Relaxed structures: BaGa2Se2Te2

One point defect at a time was put into BaGa2Se2Te2: Te-on-Ga antisite; Te vacancy; Ba vacancy. The perfect cell has 42 atoms. Its lattice was held, and the atoms relaxed.

A neutral Te-on-Ga antisite in BaGa2Se2Te2 (Cccm), 42-atom cell, relaxed in r2SCAN:
42
Lattice="9.8718 5.9591 0 -9.8718 5.9591 0 0 0 11.8037" pbc="T T T"
Se 1.606 1.023 0
Ga 3.26 2.809 0
Ga -3.183 2.971 0
Ga 0.15 3.02 0
Se 1.806 4.773 0
Se -4.29 5.142 0
Se -1.824 7.052 0
Se 4.768 7.378 0
Ga -0.159 8.781 0
Ga -3.23 9.042 0
Te 3.406 9.566 0
Se -1.569 10.805 0
Te -1.549 2.935 2.018
Te -4.93 8.932 2.009
Te 1.252 8.665 2.164
Ba 3.249 5.941 2.991
Ba -3.176 5.978 3.042
Ba 0.037 11.845 2.954
Te 1.635 2.935 3.909
Te -4.954 3 3.897
Te -1.666 8.97 3.918
Se -1.566 1.084 5.902
Ga -3.239 2.844 5.902
Ga 3.349 2.836 5.902
Ga -0.084 3.023 5.902
Se -1.738 4.794 5.902
Se 4.732 4.852 5.902
Se -4.846 7.062 5.902
Se 1.74 7.11 5.902
Ga 0.055 8.858 5.902
Ga -3.421 9.081 5.902
Ga 3.207 9.075 5.902
Se 1.531 10.82 5.902
Te 1.635 2.935 7.895
Te -4.954 3 7.907
Te -1.666 8.97 7.886
Ba 3.249 5.941 8.813
Ba -3.176 5.978 8.762
Ba 0.037 11.845 8.85
Te 1.252 8.665 9.64
Te -1.549 2.935 9.785
Te -4.93 8.932 9.795

A neutral Te-on-Ga antisite in BaGa2Se2Te2 (Cccm), 42-atom cell, relaxed in PBEsol:
42
Lattice="9.7659 5.8796 0 -9.7659 5.8796 0 0 0 11.4849" pbc="T T T"
Se 1.542 1.016 0
Ga 3.207 2.786 0
Ga -3.135 2.887 0
Ga 0.138 3.037 0
Se 1.8 4.792 0
Se -4.341 5.03 0
Se -1.858 6.923 0
Se 4.959 6.922 0
Ga -0.203 8.684 0
Ga -3.237 8.941 0
Te 3.446 9.057 0
Se -1.585 10.722 0
Te 4.865 2.928 2.027
Te -1.528 2.952 2.039
Te 1.242 8.595 2.143
Ba 3.248 5.878 2.891
Ba 0.021 11.734 2.872
Ba -3.182 5.907 2.958
Te 1.619 2.928 3.737
Te -4.902 2.972 3.718
Te -1.623 8.851 3.732
Se -1.539 1.043 5.742
Ga -3.21 2.811 5.742
Ga 3.313 2.824 5.742
Ga -0.077 3.005 5.742
Se -1.731 4.777 5.742
Se 4.682 4.848 5.742
Se -4.811 6.934 5.742
Se 1.738 6.992 5.742
Ga 0.059 8.752 5.742
Ga -3.376 8.965 5.742
Ga 3.18 8.973 5.742
Se 1.516 10.734 5.742
Te 1.619 2.928 7.748
Te -4.902 2.972 7.766
Te -1.623 8.851 7.753
Ba -3.182 5.907 8.527
Ba 3.248 5.878 8.594
Ba 0.021 11.734 8.613
Te 1.242 8.595 9.342
Te -1.528 2.952 9.446
Te 4.865 2.928 9.458

A neutral Te vacancy in BaGa2Se2Te2 (Cccm), 42-atom cell, relaxed in r2SCAN:
41
Lattice="9.8718 5.9591 0 -9.8718 5.9591 0 0 0 11.8037" pbc="T T T"
Ga -3.362 2.864 0.028
Ga 3.214 2.867 0.022
Ga 0.076 3.092 0.022
Se -4.812 4.84 0.013
Se -1.77 7.078 0.013
Se 4.815 7.083 0.031
Ga -0.081 8.814 0.012
Ga -3.219 9.055 0.028
Ga 3.372 9.063 0.012
Se -1.524 10.794 0.031
Se 1.534 1.121 0.075
Se 1.757 4.838 0.075
Te -1.618 2.987 2.027
Te 4.909 2.972 2.027
Te 1.645 8.939 2.005
Ba -9.854 5.957 2.957
Ba -3.291 5.959 2.988
Ba 3.273 5.961 2.957
Te 5.026 8.877 3.918
Te -1.735 9.001 3.918
Se -1.259 1.153 5.834
Ga -2.995 2.863 5.841
Ga 2.95 2.886 5.827
Ga 0.34 3.073 5.827
Se -1.505 4.79 5.815
Se 4.55 4.806 5.834
Se -5.076 7.128 5.815
Ga -3.587 9.056 5.841
Se 1.716 7.106 5.9
Ga 0.026 8.862 5.888
Ga 3.265 9.015 5.888
Se 1.575 10.771 5.9
Te -4.794 2.916 7.818
Te -1.787 9.002 7.818
Te 1.645 2.98 8.178
Ba -3.291 5.959 8.794
Ba 0.004 0.002 8.863
Ba 3.287 5.957 8.863
Te -1.651 2.979 9.844
Te -4.931 8.939 9.844
Te 1.645 8.939 9.82

A neutral Te vacancy in BaGa2Se2Te2 (Cccm), 42-atom cell, relaxed in PBEsol:
41
Lattice="9.7659 5.8796 0 -9.7659 5.8796 0 0 0 11.4849" pbc="T T T"
Ga -3.326 2.82 0.014
Ga 3.187 2.83 0.014
Ga 0.068 3.05 0.014
Se -4.751 4.817 0.004
Se -1.759 6.942 0.004
Se 4.748 6.952 0.029
Ga -0.075 8.688 0.01
Ga -3.185 8.939 0.014
Ga 3.33 8.951 0.01
Se -1.493 10.687 0.029
Se 1.517 1.069 0.068
Se 1.739 4.811 0.068
Te -1.613 2.943 2.029
Te 4.868 2.937 2.029
Te 1.628 8.819 2.018
Ba -9.733 5.888 2.877
Ba -3.255 5.88 2.908
Ba 3.223 5.872 2.877
Te 4.968 8.751 3.748
Te -1.712 8.888 3.748
Se -1.243 1.105 5.689
Ga -2.973 2.821 5.685
Ga 2.925 2.842 5.666
Ga 0.33 3.038 5.666
Se -1.498 4.764 5.663
Se 4.498 4.775 5.689
Se -5.013 6.996 5.663
Se 1.7 6.971 5.746
Ga 0.023 8.743 5.73
Ga -3.537 8.938 5.685
Ga 3.232 8.896 5.73
Se 1.555 10.668 5.746
Te -4.744 2.872 7.673
Te -1.767 8.887 7.673
Te 1.628 2.94 8.022
Ba -3.255 5.88 8.541
Ba -9.754 5.88 8.632
Ba 3.244 5.879 8.632
Te -1.632 2.937 9.501
Te 4.887 2.943 9.501
Te 1.628 8.819 9.486

A neutral Ba vacancy in BaGa2Se2Te2 (Cccm), 42-atom cell, relaxed in r2SCAN:
{"group": "C222", "cell": {"a": 11.918, "b": 19.744, "c": 11.804}, "sites": [["Ba", "2a", 0, 0, 0], ["Ba", "4g", 0, 0.3353, 0], ["Ba", "4h", 0, 0.3366, 0.5], ["Ga", "8l", 0.2388, 0.1703, 0.2548], ["Ga", "8l", 0.239, 0.1621, 0.755], ["Ga", "8l", 0.2467, 0.4951, 0.7452], ["Se", "8l", 0.0928, 0.0796, 0.7552], ["Se", "8l", 0.0947, 0.257, 0.2518], ["Se", "8l", 0.0959, 0.4119, 0.7501], ["Te", "4k", 0.25, 0.25, 0.5869], ["Te", "4k", 0.25, 0.25, 0.9227], ["Te", "8l", 0.2387, 0.0825, 0.4208], ["Te", "8l", 0.249, 0.0835, 0.0853]]}

A neutral Ba vacancy in BaGa2Se2Te2 (Cccm), 42-atom cell, relaxed in PBEsol:
{"group": "C222", "cell": {"a": 11.759, "b": 19.532, "c": 11.485}, "sites": [["Ba", "2a", 0, 0, 0], ["Ba", "4g", 0, 0.3356, 0], ["Ba", "4h", 0, 0.3379, 0.5], ["Ga", "8l", 0.2374, 0.1701, 0.2555], ["Ga", "8l", 0.238, 0.1622, 0.755], ["Ga", "8l", 0.2472, 0.496, 0.7441], ["Se", "8l", 0.089, 0.0791, 0.7524], ["Se", "8l", 0.0916, 0.2581, 0.2521], ["Se", "8l", 0.0937, 0.4122, 0.7506], ["Te", "4k", 0.25, 0.25, 0.5811], ["Te", "4k", 0.25, 0.25, 0.9283], ["Te", "8l", 0.2351, 0.0829, 0.428], ["Te", "8l", 0.2479, 0.0836, 0.0798]]}
